Relaxed surfaces of GeSe3Te3Cd3Li2 (P1)

Miller indices refer to the conventional cell with roughly a = 7.8 Å, b = 7.7 Å, c = 7.8 Å, alpha = 60.4°, beta = 61.0°, gamma = 59.5°. A slab's termination, or an adsorbate's site, needn't be the most stable one. Unless it was free, the lattice is the bulk crystal's, which may come from another functional.

A (010) slab (6 Cd, 2 Ge, 4 Li, 6 Se and 6 Te atoms), relaxed in r2SCAN with the first 11 atoms held:
24
Lattice="7.8254 0 0 3.7959 6.8739 0 0 0 24.8631" pbc="T T F"
Li 3.865 0.448 9.736
Ge 3.794 6.865 10.25
Se 5.907 1.178 11.049
Se 1.873 1.121 11.115
Cd 6.374 3.904 11.231
Te 3.617 4.576 11.389
Cd 5.448 0.003 13.474
Li 1.557 1.951 13.503
Te 7.821 4.435 13.608
Se 3.995 2.186 14.207
Te 7.787 0.076 15.125
Te 3.735 2.096 7.214
Li 9.288 6.827 7.496
Cd 5.085 4.342 7.911
Se 3.942 6.771 7.897
Te 7.728 4.725 8.803
Cd 2.143 3.074 9.311
Cd 5.99 5.256 15.664
Li 7.698 2.487 16.351
Ge 3.896 2.203 16.571
Cd 9.823 5.614 16.767
Se 1.959 3.179 17.505
Se 5.692 3.368 17.497
Te 7.489 6.755 17.681

A (001) slab (6 Cd, 2 Ge, 4 Li, 6 Se and 6 Te atoms), relaxed in r2SCAN with the first 10 atoms held:
24
Lattice="7.7231 0 0 -3.7702 6.7536 0 0 0 25.1231" pbc="T T F"
Ge 7.71 0.006 10.6
Li 1.654 3.511 11.203
Se 5.857 1.201 11.35
Se 1.963 1.021 11.377
Li 0.216 6.225 11.363
Se 3.963 4.524 11.453
Te 0.227 4.409 13.67
Cd 1.214 1.767 13.886
Cd 5.132 4.382 13.962
Te 4.062 1.814 14.543
Te 4.147 2.442 7.22
Te -3.544 6.54 7.993
Cd 5.143 0.086 8.155
Cd 1.686 2.171 8.407
Te 0.205 4.469 9.047
Cd 5.396 3.266 9.616
Te 3.981 6.499 15.404
Cd 1.428 5.296 16.173
Ge 3.936 2.139 17.147
Li 0.042 1.845 17.332
Li -1.988 5.598 17.356
Se 2.001 3.276 17.811
Se 5.842 3.224 17.859
Se 0.14 6.695 17.998

A (110) slab (6 Cd, 2 Ge, 4 Li, 6 Se and 6 Te atoms), relaxed in r2SCAN with the first 10 atoms held:
24
Lattice="7.7347 0 0 -0.0499 7.8522 0 0 0 25.4757" pbc="T T F"
Te 3.739 3.855 10.695
Cd 3.868 6.682 10.67
Se 7.67 1.886 11.879
Te 7.338 5.752 11.922
Li 5.33 2.446 12.72
Li 2.26 2.275 12.755
Te 3.742 0.022 13.268
Cd 1.325 6.507 14.054
Se 2.019 3.899 14.686
Se 5.928 3.833 14.772
Te 7.673 3.753 7.55
Li 7.691 6.451 7.852
Cd 5.595 2.731 8.962
Se 5.824 0.006 9.063
Se 1.855 7.747 9.118
Cd 0.94 3.837 10.116
Ge -0.017 7.836 10.499
Cd 0.109 2.29 15.547
Cd 4.868 7.44 15.847
Ge 3.972 3.69 16.133
Te -0.046 7.543 16.252
Se 4.033 5.565 17.533
Li 2.236 7.31 17.648
Te 4.03 1.645 17.651

A (111) slab (6 Cd, 2 Ge, 4 Li, 6 Se and 6 Te atoms), relaxed in r2SCAN with the first 11 atoms held:
24
Lattice="7.7347 0 0 3.7146 6.8794 0 0 0 24.8786" pbc="T T F"
Te 3.536 2.292 9.698
Se 7.464 4.511 10.389
Cd 4.766 0.093 10.957
Li 9.789 4.031 11.219
Li 5.125 4.159 11.336
Te 11.268 6.627 11.286
Te 7.133 6.749 13.542
Cd 7.683 1.429 13.558
Se 5.722 3.315 13.665
Se 9.548 3.424 13.668
Ge 3.776 2.262 14.389
Te 7.092 2.213 7.132
Se 5.779 5.899 7.19
Se 9.479 5.713 7.314
Cd 3.835 4.3 7.786
Ge 7.585 4.541 7.978
Cd 1.101 0.957 8.869
Cd 8.911 5.553 15.4
Te 7.572 0.07 16.072
Cd 5.327 4.768 16.089
Li 9.044 2.547 16.377
Se 3.788 2.469 16.747
Li 6.187 2.057 17.428
Te 7.588 4.484 17.65
